Relaxed crystal structures

Cu2GaS3 (Cc), relaxed in r2SCAN:
{"group": "Cc", "cell": {"a": 6.464, "b": 11.183, "c": 6.404, "beta": 109.46}, "sites": [["Cu", "4a", 0, 0.0832, 0], ["Cu", "4a", 0.0108, 0.2489, 0.5015], ["Ga", "4a", 0.0152, 0.4138, 0.0103], ["S", "4a", 0.3803, 0.0837, 0.127], ["S", "4a", 0.3818, 0.2517, 0.6279], ["S", "4a", 0.3872, 0.416, 0.1275]]}

SrCuTiS3 (Cmcm), relaxed in r2SCAN:
{"group": "Cmcm", "cell": {"a": 3.79, "b": 12.823, "c": 9.47}, "sites": [["Sr", "4c", 0, 0.7517, 0.25], ["Ti", "4a", 0, 0, 0], ["Cu", "4c", 0, 0.4717, 0.25], ["S", "8f", 0, 0.3706, 0.053], ["S", "4c", 0, 0.0723, 0.25]]}

CuTiS2 (P3m1), relaxed in r2SCAN:
{"group": "P3m1", "cell": {"a": 3.583, "c": 6.052}, "sites": [["Ti", "1a", 0, 0, 0], ["S", "1b", "1/3", "2/3", 0.2486], ["S", "1c", "2/3", "1/3", 0.7796], ["Cu", "1c", "2/3", "1/3", 0.4127]]}

CuTi2S4 (Pm), relaxed in r2SCAN:
{"group": "Pm", "cell": {"a": 6.017, "b": 3.494, "c": 6.013, "beta": 89.61}, "sites": [["Ti", "1a", 0, 0, 0], ["Ti", "1b", 0.4838, 0.5, 0.0222], ["S", "1a", 0.3091, 0, 0.2553], ["S", "1b", 0.8284, 0.5, 0.2507], ["S", "1a", 0.6538, 0, 0.7859], ["S", "1b", 0.1594, 0.5, 0.7779], ["Cu", "1a", 0.6458, 0, 0.4156]]}

KBaCu2Ti2S6 (Amm2), relaxed in r2SCAN:
{"group": "Amm2", "cell": {"a": 9.523, "b": 3.713, "c": 13.671}, "sites": [["K", "2a", 0, 0, 0.75], ["Ba", "2b", 0.5, 0, 0.2573], ["Ti", "4c", 0.2456, 0, 0.0039], ["Cu", "2a", 0, 0, 0.4671], ["Cu", "2b", 0.5, 0, 0.5379], ["S", "4c", 0.2037, 0, 0.3843], ["S", "4c", 0.2998, 0, 0.626], ["S", "2a", 0, 0, 0.0646], ["S", "2b", 0.5, 0, 0.9414]]}

K2Cu4Co2S5 (I4/mmm), relaxed in r2SCAN:
{"group": "I4/mmm", "cell": {"a": 3.759, "c": 32.649}, "sites": [["K", "4e", 0, 0, 0.146], ["Co", "4d", 0, 0.5, 0.25], ["Cu", "8g", 0, 0.5, 0.0473], ["S", "2a", 0, 0, 0], ["S", "4e", 0, 0, 0.4125], ["S", "4e", 0, 0, 0.2925]]}

K2Cu4NiCoS5 (I-4m2), relaxed in r2SCAN:
{"group": "I-4m2", "cell": {"a": 3.788, "c": 31.984}, "sites": [["K", "4e", 0, 0, 0.146], ["Co", "2c", 0, 0.5, 0.25], ["Ni", "2d", 0, 0.5, 0.75], ["Cu", "4f", 0, 0.5, 0.0477], ["Cu", "4f", 0, 0.5, 0.9523], ["S", "2a", 0, 0, 0], ["S", "4e", 0, 0, 0.4115], ["S", "4e", 0, 0, 0.2897]]}

Cu2NiSiS4 (Fmm2), relaxed in r2SCAN:
{"group": "Fmm2", "cell": {"a": 7.238, "b": 7.487, "c": 10.272}, "sites": [["Cu", "8b", 0.25, 0.25, 0], ["Ni", "4a", 0, 0, 0.2373], ["Si", "4a", 0, 0, 0.7539], ["S", "8c", 0, 0.2339, 0.6333], ["S", "8d", 0.2446, 0, 0.8735]]}

CuNiGaS3 (C2221), relaxed in r2SCAN:
{"group": "C222_1", "cell": {"a": 5.27, "b": 15.379, "c": 5.353}, "sites": [["Ni", "4b", 0, 0.2387, 0.25], ["Ga", "4b", 0, 0.9136, 0.25], ["Cu", "4b", 0, 0.587, 0.25], ["S", "4a", 0.7486, 0, 0], ["S", "8c", 0.2636, 0.829, 0.013]]}

Cu2NiSnS4 (Fmm2), relaxed in r2SCAN:
{"group": "Fmm2", "cell": {"a": 7.526, "b": 7.747, "c": 10.538}, "sites": [["Cu", "8b", 0.25, 0.25, 0], ["Ni", "4a", 0, 0, 0.2437], ["Sn", "4a", 0, 0, 0.7529], ["S", "8c", 0, 0.2605, 0.6232], ["S", "8d", 0.2682, 0, 0.884]]}

LiCu3Ni2Ge2S8 (P2), relaxed in r2SCAN:
{"group": "P2", "cell": {"a": 5.268, "b": 10.471, "c": 5.295, "beta": 92.23}, "sites": [["Li", "1a", 0, 0, 0], ["Cu", "1a", 0, 0.5026, 0], ["Cu", "1d", 0.5, 0.0053, 0.5], ["Cu", "1d", 0.5, 0.5043, 0.5], ["Ni", "1b", 0, 0.2461, 0.5], ["Ni", "1c", 0.5, 0.7386, 0], ["Ge", "1b", 0, 0.7546, 0.5], ["Ge", "1c", 0.5, 0.2594, 0], ["S", "2e", 0.2412, 0.6313, 0.2559], ["S", "2e", 0.2469, 0.3832, 0.7474], ["S", "2e", 0.2613, 0.139, 0.2456], ["S", "2e", 0.2609, 0.8749, 0.7446]]}

AgCu3Ni2Ge2S8 (P2), relaxed in r2SCAN:
{"group": "P2", "cell": {"a": 5.31, "b": 10.597, "c": 5.308, "beta": 92.13}, "sites": [["Ag", "1a", 0, 0, 0], ["Cu", "1a", 0, 0.5017, 0], ["Cu", "1d", 0.5, 0.0028, 0.5], ["Cu", "1d", 0.5, 0.5037, 0.5], ["Ni", "1b", 0, 0.2509, 0.5], ["Ni", "1c", 0.5, 0.7326, 0], ["Ge", "1b", 0, 0.7494, 0.5], ["Ge", "1c", 0.5, 0.2625, 0], ["S", "2e", 0.2403, 0.628, 0.2548], ["S", "2e", 0.2461, 0.3844, 0.7491], ["S", "2e", 0.2711, 0.1451, 0.2586], ["S", "2e", 0.27, 0.8669, 0.7377]]}

K2Cu4Co2S5 (I4/mmm), relaxed in PBEsol:
{"group": "I4/mmm", "cell": {"a": 3.736, "c": 31.02}, "sites": [["K", "4e", 0, 0, 0.1472], ["Co", "4d", 0, 0.5, 0.25], ["Cu", "8g", 0, 0.5, 0.0486], ["S", "2a", 0, 0, 0], ["S", "4e", 0, 0, 0.4089], ["S", "4e", 0, 0, 0.2868]]}

Tl2Cu4Co2S5 (I4/mmm), relaxed in r2SCAN:
{"group": "I4/mmm", "cell": {"a": 3.758, "c": 33.166}, "sites": [["Tl", "4e", 0, 0, 0.1427], ["Co", "4d", 0, 0.5, 0.25], ["Cu", "8g", 0, 0.5, 0.0465], ["S", "2a", 0, 0, 0], ["S", "4e", 0, 0, 0.4134], ["S", "4e", 0, 0, 0.2896]]}

K3Cu8Co2S8 (I4/mmm), relaxed in r2SCAN:
{"group": "I4/mmm", "cell": {"a": 3.792, "c": 51.338}, "sites": [["K", "2a", 0, 0, 0], ["K", "4e", 0, 0, 0.1843], ["Co", "4d", 0, 0.5, 0.25], ["Cu", "8g", 0, 0.5, 0.0627], ["Cu", "8g", 0, 0.5, 0.1221], ["S", "4e", 0, 0, 0.4623], ["S", "4e", 0, 0, 0.0925], ["S", "4e", 0, 0, 0.3527], ["S", "4e", 0, 0, 0.2767]]}

Tl3Cu8Co2S8 (I4/mmm), relaxed in r2SCAN:
{"group": "I4/mmm", "cell": {"a": 3.778, "c": 52.373}, "sites": [["Tl", "2a", 0, 0, 0], ["Tl", "4e", 0, 0, 0.1822], ["Co", "4d", 0, 0.5, 0.25], ["Cu", "8g", 0, 0.5, 0.0632], ["Cu", "8g", 0, 0.5, 0.1218], ["S", "4e", 0, 0, 0.4615], ["S", "4e", 0, 0, 0.0927], ["S", "4e", 0, 0, 0.3529], ["S", "4e", 0, 0, 0.2748]]}
